Relaxed structures: Fd-3m PrPt2(111) on P4/mmm CoPt(101)

1 cell of PrPt2(111) on 2 of CoPt(101), with [10-1] along [1-1-1]; the film is strained by −2.7% and −3.9% in the plane and +3.3% along its normal. The learned potential PET-MAD placed the film on the substrate, for up to three pairs of terminations. DFT then relaxed up to 6 Å on each side of the interface, with the rest of the substrate held and the rest of the film rigid, and the same atoms of each slab alone.

The interface (12 Co, 6 Pr and 24 Pt atoms), relaxed in r2SCAN+rVV10:
42
Lattice="2.6719 4.573 0 -2.6719 4.573 0 0 0 40.32" pbc="T T F"
Co 0 1.34 7.111
Pt -1.336 3.627 7.111
Pt 1.336 3.627 7.111
Co 0 5.913 7.111
Co 0 2.901 9.279
Pt -1.336 5.188 9.279
Pt 1.336 5.188 9.279
Co 0 7.474 9.279
Co 0 4.463 11.447
Pt -1.336 6.749 11.447
Pt 1.336 6.749 11.447
Co 0 9.036 11.447
Co -0.005 1.442 13.617
Pt -1.336 3.731 13.613
Pt 1.337 3.722 13.616
Co 0.007 6.011 13.607
Co 0.032 2.976 15.785
Pt -1.33 5.288 15.769
Pt 1.34 5.282 15.782
Co -0.013 7.551 15.788
Pt -1.329 2.317 17.929
Co -0.026 4.524 17.892
Co 0.016 9.095 17.894
Pt 1.339 2.317 18.018
Pt -1.347 3.942 20.077
Pr 1.326 5.41 20.442
Pt -0.001 3.127 22.344
Pt -1.341 5.417 22.346
Pt 0 7.695 22.346
Pr 1.337 5.4 23.936
Pt 1.335 2.357 24.633
Pr -1.333 3.888 25.203
Pt 0.002 1.609 26.918
Pt 1.344 3.894 26.914
Pt 0.004 6.18 26.911
Pr -1.333 3.892 28.625
Pt 1.334 5.422 29.227
Pr 1.335 2.377 29.837
Pt 0.016 0.097 31.6
Pt -1.328 2.392 31.596
Pt 0.007 4.667 31.603
Pr 1.333 2.375 33.173

The strained slab of Fd-3m PrPt2(111) alone (6 Pr and 12 Pt atoms), relaxed in r2SCAN+rVV10:
18
Lattice="2.6719 4.573 0 -2.6719 4.573 0 0 0 26.88" pbc="T T F"
Pt -1.33 3.87 6.934
Pr 1.341 5.412 7.274
Pt -0.002 3.109 9.19
Pt -1.328 5.391 9.197
Pt 0.008 7.687 9.19
Pr 1.341 5.392 10.787
Pt 1.339 2.357 11.456
Pr -1.329 3.887 12.062
Pt 1.347 3.883 13.747
Pt 0.006 6.17 13.744
Pt 0.005 1.598 13.751
Pr -1.331 3.881 15.457
Pt 1.336 5.411 16.059
Pr 1.337 2.366 16.67
Pt 0.019 0.086 18.433
Pt -1.325 2.381 18.428
Pt 0.01 4.657 18.436
Pr 1.336 2.365 20.006

The interface (12 Co, 6 Pr and 24 Pt atoms), relaxed in r2SCAN+rVV10:
42
Lattice="2.6719 4.573 0 -2.6719 4.573 0 0 0 38.4" pbc="T T F"
Co 0 1.34 6.797
Pt -1.336 3.627 6.797
Pt 1.336 3.627 6.797
Co 0 5.913 6.797
Co 0 2.901 8.965
Pt -1.336 5.188 8.965
Pt 1.336 5.188 8.965
Co 0 7.474 8.965
Co 0 4.463 11.134
Pt -1.336 6.749 11.134
Pt 1.336 6.749 11.134
Co 0 9.036 11.134
Co 0.015 5.996 13.247
Co -0.021 1.428 13.264
Pt -1.331 3.733 13.306
Pt 1.33 3.722 13.316
Pt -1.349 5.413 15.402
Co -0.018 7.544 15.411
Pt 1.285 5.342 15.469
Co -0.071 3.046 15.562
Co 0.077 8.977 17.224
Co -0.035 4.512 17.682
Pt 1.306 2.259 17.837
Pt 1.313 6.8 17.852
Pr 2.586 4.713 19.75
Pt -0.074 3.237 20.117
Pr -0.079 6.247 20.7
Pt -0.077 1.687 22.49
Pt -1.409 3.964 22.477
Pt 1.253 3.965 22.477
Pr -0.079 6.245 24.137
Pt 2.591 4.701 24.776
Pr -0.078 3.179 25.354
Pt -1.413 5.466 27.05
Pt 1.258 5.465 27.057
Pt -0.072 7.753 27.054
Pr -0.079 3.175 28.802
Pt -0.083 6.222 29.325
Pr 2.588 4.692 30.362
Pt -1.399 2.412 31.616
Pt 1.243 2.411 31.615
Pt -0.08 4.676 31.608

The strained slab of Fd-3m PrPt2(111) alone (6 Pr and 12 Pt atoms), relaxed in r2SCAN+rVV10:
18
Lattice="2.6719 4.573 0 -2.6719 4.573 0 0 0 25.6" pbc="T T F"
Pr -0.095 0.203 6.823
Pt -0.095 3.246 7.444
Pr -0.095 6.267 8.136
Pt -0.094 1.685 9.74
Pt -1.434 3.976 9.776
Pt 1.245 3.977 9.775
Pr -0.094 6.27 11.492
Pt -0.096 0.168 12.084
Pr -0.094 3.208 12.674
Pt -1.428 5.496 14.37
Pt 1.242 5.494 14.377
Pt -0.088 7.782 14.373
Pr -0.095 3.205 16.122
Pt -0.099 6.252 16.644
Pr 2.572 4.721 17.682
Pt -1.415 2.441 18.936
Pt 1.227 2.44 18.935
Pt -0.095 4.705 18.928

The interface (12 Co, 6 Pr and 24 Pt atoms), relaxed in r2SCAN+rVV10:
42
Lattice="2.6719 4.573 0 -2.6719 4.573 0 0 0 40.32" pbc="T T F"
Co 0 1.34 6.899
Pt -1.336 3.627 6.899
Pt 1.336 3.627 6.899
Co 0 5.913 6.899
Co 0 2.901 9.067
Pt -1.336 5.188 9.067
Pt 1.336 5.188 9.067
Co 0 7.474 9.067
Co 0 4.463 11.235
Pt -1.336 6.749 11.235
Pt 1.336 6.749 11.235
Co 0 9.036 11.235
Co -0.007 1.41 13.357
Pt -1.336 3.716 13.415
Pt 1.336 3.709 13.42
Co 0.014 5.995 13.389
Pt -1.326 5.331 15.531
Co 0.013 2.959 15.576
Pt 1.357 5.302 15.559
Co 0.036 7.558 15.656
Co -0.034 4.452 17.491
Co 0.015 9.062 17.686
Pt 1.326 2.273 17.861
Pt 1.335 6.821 17.889
Pr -0.042 4.851 20.078
Pt -0.031 0.235 21.891
Pt -1.369 2.542 21.887
Pt 1.319 2.537 21.884
Pr -0.023 4.818 23.482
Pt -0.022 1.781 24.166
Pr -0.02 7.88 24.765
Pt -1.356 5.592 26.447
Pt -0.015 3.305 26.45
Pt 1.315 5.593 26.454
Pr -0.022 7.878 28.155
Pt -0.026 4.835 28.755
Pr -0.026 1.789 29.464
Pt -1.365 4.089 31.057
Pt 1.307 4.069 31.064
Pt -0.012 6.365 31.054
Pr -0.021 1.789 33.1
Pt -0.01 7.883 33.323

The strained slab of Fd-3m PrPt2(111) alone (6 Pr and 12 Pt atoms), relaxed in r2SCAN+rVV10:
18
Lattice="2.6719 4.573 0 -2.6719 4.573 0 0 0 26.88" pbc="T T F"
Pr -0.02 4.806 6.933
Pt 1.26 2.661 8.524
Pt -2.508 4.787 8.524
Pt 1.242 6.947 8.519
Pr -0.005 4.804 10.253
Pt -0.008 1.761 10.831
Pr -0.005 7.866 11.444
Pt 0.002 3.288 13.137
Pt -1.339 5.574 13.133
Pt 1.332 5.575 13.14
Pr -0.005 7.86 14.841
Pt -0.009 4.817 15.441
Pr -0.009 1.771 16.151
Pt -1.348 4.071 17.744
Pt 0.005 6.347 17.74
Pt 1.325 4.051 17.751
Pr -0.004 1.771 19.787
Pt 0.007 7.865 20.009
